Relaxed structures: Pm-3m PrB6(111) on P3121 AlPO4(0001)

3 cells of PrB6(111) on 4 of AlPO4(0001), with [11-2] along [11-20]; the film is strained by −3.4% and −3.4% in the plane and +2.9% along its normal. The learned potential PET-MAD placed the film on the substrate, for up to three pairs of terminations. DFT then relaxed up to 6 Å on each side of the interface, with the rest of the substrate held and the rest of the film rigid, and the same atoms of each slab alone.

The interface (24 Al, 90 B, 96 O, 24 P and 15 Pr atoms), relaxed in r2SCAN+rVV10:
249
Lattice="-9.7838 0 0 4.8919 -8.473 0 0 0 48" pbc="T T F"
O -2.361 -8.274 7.373
O -4.807 -4.038 7.373
O 2.926 -8.211 7.631
O 0.48 -3.975 7.631
Al 4.187 -7.574 8.715
O -1.262 -5.642 8.725
P -5.176 -4.503 8.696
Al 1.741 -3.338 8.715
O -3.708 -1.406 8.725
P -7.622 -0.267 8.696
O -5.957 -5.863 8.755
P -0.474 -4.415 8.786
O -8.403 -1.627 8.755
P -2.92 -0.179 8.786
O -3.867 -7.634 9.324
O 1.276 -7.395 9.332
O -6.313 -3.398 9.324
O -1.17 -3.158 9.332
O -4.122 -4.649 9.819
O -6.567 -0.412 9.819
O 0.852 -4.548 9.863
O -1.594 -0.312 9.863
Al -3.585 -6.176 10.506
Al -6.031 -1.939 10.506
Al 1.243 -6.166 10.551
Al -1.204 -1.93 10.551
O -2.103 -5.99 11.339
O 2.772 -5.958 11.347
O -4.549 -1.753 11.339
O 0.326 -1.721 11.347
O -4.697 -6.685 11.779
O -7.143 -2.449 11.779
O 0.216 -6.67 11.852
O -2.23 -2.434 11.852
P -1.178 -6.508 12.431
P 3.709 -6.5 12.419
P -3.624 -2.271 12.431
P 1.263 -2.264 12.419
O -1.656 -7.855 12.954
O 3.236 -7.855 12.954
O -4.102 -3.619 12.954
O 0.79 -3.619 12.954
O -6.046 -5.511 13.587
O -1.154 -5.511 13.587
O -8.492 -1.275 13.587
O -3.6 -1.275 13.587
Al -5.081 -4.237 14.256
Al -0.189 -4.237 14.256
Al -7.526 0 14.256
Al -2.635 0 14.256
O -3.6 -7.198 14.925
O 1.292 -7.198 14.925
O -6.046 -2.962 14.925
O -1.154 -2.962 14.925
O -4.102 -4.854 15.559
O 0.79 -4.854 15.559
O -6.548 -0.618 15.559
O -1.656 -0.618 15.559
P -3.573 -6.189 16.07
P 1.319 -6.189 16.07
P -6.019 -1.952 16.07
P -1.127 -1.952 16.07
O -2.153 -5.979 16.581
O 2.739 -5.979 16.581
O -4.599 -1.743 16.581
O 0.293 -1.743 16.581
O -4.434 -6.717 17.215
O 0.458 -6.717 17.215
O -6.88 -2.48 17.215
O -1.988 -2.48 17.215
Al -1.129 -6.518 17.884
Al 3.763 -6.518 17.884
Al -3.575 -2.282 17.884
Al 1.317 -2.282 17.884
O -1.75 -7.992 18.553
O 3.142 -7.992 18.553
O -4.196 -3.755 18.553
O 0.696 -3.755 18.553
O -5.975 -5.362 19.187
O -1.083 -5.362 19.187
O -8.421 -1.125 19.187
O -3.529 -1.125 19.187
P -5.083 -4.237 19.698
P -0.191 -4.237 19.698
P -7.529 0 19.698
P -2.638 0 19.698
O -3.529 -7.348 20.209
O 1.363 -7.348 20.209
O -5.975 -3.111 20.209
O -1.083 -3.111 20.209
O -4.196 -4.718 20.843
O 0.696 -4.718 20.843
O -6.642 -0.481 20.843
O -1.75 -0.481 20.843
Al -3.575 -6.191 21.512
Al 1.317 -6.191 21.512
Al -6.021 -1.955 21.512
Al -1.129 -1.955 21.512
O -1.988 -5.993 22.181
O 2.904 -5.993 22.181
O -4.434 -1.756 22.181
O 0.458 -1.756 22.181
O -4.599 -6.73 22.814
O 0.293 -6.73 22.814
O -7.045 -2.494 22.814
O -2.153 -2.494 22.814
P -6.01 -6.519 23.326
P -1.123 -6.491 23.34
P -8.455 -2.228 23.348
P -3.568 -2.233 23.344
O 3.305 -7.885 23.806
O -1.675 -7.785 23.936
O 0.847 -3.557 23.941
O -4.138 -3.524 23.95
O -1.13 -5.435 24.441
O -3.6 -1.155 24.418
O -8.515 -1.149 24.424
O -6.013 -5.509 24.482
Al 2.319 -8.435 25.124
Al -2.748 -8.348 25.208
Al -5.237 -4.125 25.163
Al -0.24 -4.141 25.159
O 1.533 -6.936 25.574
O -1.348 -2.919 25.669
O -6.437 -3.016 25.809
O -3.708 -6.996 25.852
O -6.713 -0.595 26.506
O -1.729 -0.601 26.488
O -4.188 -4.588 26.617
O 0.433 -4.923 26.657
P 1.4 -6.22 26.903
P -6.157 -1.959 26.908
P -1.1 -1.956 26.876
O -4.615 -1.876 27.005
P -3.647 -6.048 27.052
O 0.297 -1.917 27.331
O -2.182 -5.763 27.366
O 2.661 -5.77 27.563
O 0.41 -6.996 27.796
Al -3.77 -3.1 27.948
O -2.068 -2.594 27.981
Al -0.647 -5.566 28.13
O -4.467 -6.478 28.229
O -6.725 -2.433 28.248
B -6.052 -2.42 29.651
B -4.458 -7.245 29.791
Pr -6.55 -5.354 29.907
B -4.529 -3.291 29.87
B 0.384 -4.472 29.999
B -4.608 -1.655 30.041
B -9.373 -0.417 30.017
B 3.92 -8.13 30.081
B 0.375 -6.084 30.122
B -1.033 -5.249 30.144
Pr -1.653 -2.374 30.491
Pr -1.768 -8.148 30.602
B 2.547 -8.118 30.935
B -3.875 -6.146 30.898
B -3.901 -4.408 30.935
B 1.089 -3.311 30.877
B -7.195 -2.477 30.89
B -8.698 -1.591 30.908
B 1.049 -7.263 30.972
B -2.407 -5.259 30.979
B -3.874 -0.517 30.951
B -7.709 -3.368 32.331
B 0.548 -8.124 32.406
B 2.051 -7.263 32.399
B -2.912 -6.166 32.382
B -4.407 -5.3 32.369
B -2.909 -4.43 32.409
B 0.569 -2.482 32.362
B -7.711 -1.628 32.36
B -2.848 -0.515 32.402
Pr -5.017 -8.144 32.861
Pr -0.097 -5.277 32.871
Pr -4.962 -2.519 32.87
B -0.725 -8.116 33.441
B -2.243 -7.255 33.436
B -5.635 -5.307 33.447
B -7.125 -4.444 33.434
B -0.706 -2.486 33.431
B -2.216 -1.613 33.445
B -7.11 -0.528 33.439
B 2.663 -6.169 33.458
B -2.229 -3.351 33.455
B -2.733 -8.132 34.867
B -1.234 -7.255 34.87
B -6.12 -6.164 34.884
B 2.163 -5.294 34.885
B -6.125 -4.431 34.876
B -1.217 -3.343 34.879
B -2.716 -2.478 34.884
B -1.216 -1.613 34.873
B -6.113 -0.511 34.875
Pr 1.537 -8.124 35.396
Pr -3.355 -5.299 35.396
Pr -8.247 -2.475 35.396
B -3.993 -8.129 35.931
B -5.479 -7.261 35.929
B -0.594 -6.158 35.93
B 0.898 -5.305 35.931
B -0.587 -4.437 35.929
B -5.486 -3.333 35.93
B -3.994 -2.481 35.931
B -5.479 -1.613 35.929
B -0.594 -0.509 35.93
B 3.801 -8.119 37.371
B -4.488 -7.26 37.37
B 0.4 -6.161 37.372
B -1.091 -5.295 37.371
B 0.404 -4.436 37.37
B -4.492 -3.336 37.372
B -5.983 -2.47 37.371
B -4.488 -1.612 37.37
B -9.383 -0.512 37.372
Pr -1.722 -8.123 37.892
Pr -6.614 -5.299 37.892
Pr -1.722 -2.474 37.892
B 2.52 -8.12 38.399
B 1.041 -7.268 38.401
B -3.847 -6.152 38.398
B -2.372 -5.295 38.399
B -3.851 -4.444 38.401
B 1.045 -3.327 38.398
B -7.263 -2.471 38.399
B -8.742 -1.62 38.401
B -3.847 -0.503 38.398
B 0.563 -8.123 39.874
B 2.02 -7.28 39.876
B -2.868 -6.139 39.872
B -4.329 -5.299 39.874
B -2.872 -4.455 39.876
B -7.76 -3.314 39.872
B 0.563 -2.475 39.874
B -7.764 -1.631 39.876
B -2.868 -0.49 39.872
Pr -4.988 -8.122 40.266
Pr -0.096 -5.297 40.266
Pr -4.988 -2.473 40.266
B -0.807 -8.126 40.709
B -2.183 -7.326 40.704
B 2.705 -6.092 40.708
B -5.699 -5.302 40.709
B -7.075 -4.502 40.704
B -2.187 -3.268 40.708
B -0.807 -2.477 40.709
B -2.183 -1.677 40.704
B -7.079 -0.444 40.708

The strained slab of Pm-3m PrB6(111) alone (90 B and 15 Pr atoms), relaxed in r2SCAN+rVV10:
105
Lattice="-9.7838 0 0 4.8919 -8.473 0 0 0 24" pbc="T T F"
B 3.865 -8.092 6.619
B -4.531 -7.289 6.624
B 0.36 -6.068 6.618
B -1.027 -5.268 6.619
B 0.361 -4.465 6.624
B -4.532 -3.244 6.618
B -5.919 -2.443 6.619
B -4.531 -1.64 6.624
B -9.424 -0.419 6.618
Pr -1.731 -8.088 7.169
Pr -6.623 -5.263 7.169
Pr -1.731 -2.439 7.169
B 2.521 -8.09 7.521
B 1.034 -7.231 7.521
B -3.859 -6.124 7.524
B -2.371 -5.265 7.521
B -3.858 -4.406 7.521
B 1.033 -3.3 7.524
B -7.263 -2.441 7.521
B -8.75 -1.582 7.521
B -3.859 -0.475 7.524
B 0.53 -8.086 8.979
B 2.03 -7.223 8.977
B -2.862 -6.13 8.98
B -4.362 -5.262 8.979
B -2.862 -4.398 8.977
B -7.753 -3.305 8.98
B 0.53 -2.437 8.979
B -7.754 -1.574 8.977
B -2.862 -0.481 8.98
Pr -4.995 -8.093 9.466
Pr -0.103 -5.268 9.466
Pr -4.995 -2.444 9.466
B -0.725 -8.087 10.041
B -2.236 -7.217 10.042
B 2.659 -6.134 10.043
B -5.617 -5.263 10.041
B -7.128 -4.393 10.042
B -2.233 -3.31 10.043
B -0.725 -2.439 10.041
B -2.236 -1.568 10.042
B -7.125 -0.486 10.043
B -2.732 -8.089 11.472
B -1.232 -7.221 11.469
B -6.119 -6.13 11.47
B 2.16 -5.265 11.472
B -6.124 -4.397 11.469
B -1.227 -3.305 11.47
B -2.732 -2.441 11.472
B -1.232 -1.573 11.469
B -6.119 -0.481 11.47
Pr 1.532 -8.087 11.991
Pr -3.36 -5.263 11.991
Pr -8.252 -2.439 11.991
B -3.999 -8.093 12.525
B -5.484 -7.225 12.523
B -0.599 -6.121 12.524
B 0.893 -5.269 12.525
B -0.592 -4.401 12.523
B -5.491 -3.297 12.524
B -3.999 -2.444 12.525
B -5.484 -1.576 12.523
B -0.599 -0.473 12.524
B 3.796 -8.083 13.965
B -4.493 -7.224 13.964
B 0.395 -6.124 13.966
B -1.096 -5.258 13.965
B 0.399 -4.4 13.964
B -4.497 -3.3 13.966
B -5.988 -2.434 13.965
B -4.493 -1.575 13.964
B -9.389 -0.476 13.966
Pr -1.728 -8.087 14.486
Pr -6.619 -5.262 14.486
Pr -1.728 -2.438 14.486
B 2.515 -8.084 14.994
B 1.036 -7.232 14.995
B -3.852 -6.115 14.992
B -2.377 -5.259 14.994
B -3.856 -4.408 14.995
B 1.04 -3.291 14.992
B -7.269 -2.435 14.994
B -8.748 -1.583 14.995
B -3.852 -0.467 14.992
B 0.558 -8.087 16.468
B 2.015 -7.244 16.471
B -2.873 -6.103 16.466
B -4.334 -5.263 16.468
B -2.877 -4.419 16.471
B -7.765 -3.278 16.466
B 0.558 -2.438 16.468
B -7.769 -1.595 16.471
B -2.873 -0.454 16.466
Pr -4.993 -8.085 16.86
Pr -0.101 -5.261 16.86
Pr -4.993 -2.437 16.86
B -0.812 -8.09 17.303
B -2.188 -7.29 17.298
B 2.7 -6.056 17.302
B -5.704 -5.265 17.303
B -7.08 -4.465 17.298
B -2.192 -3.232 17.302
B -0.812 -2.441 17.303
B -2.188 -1.641 17.298
B -7.084 -0.407 17.302
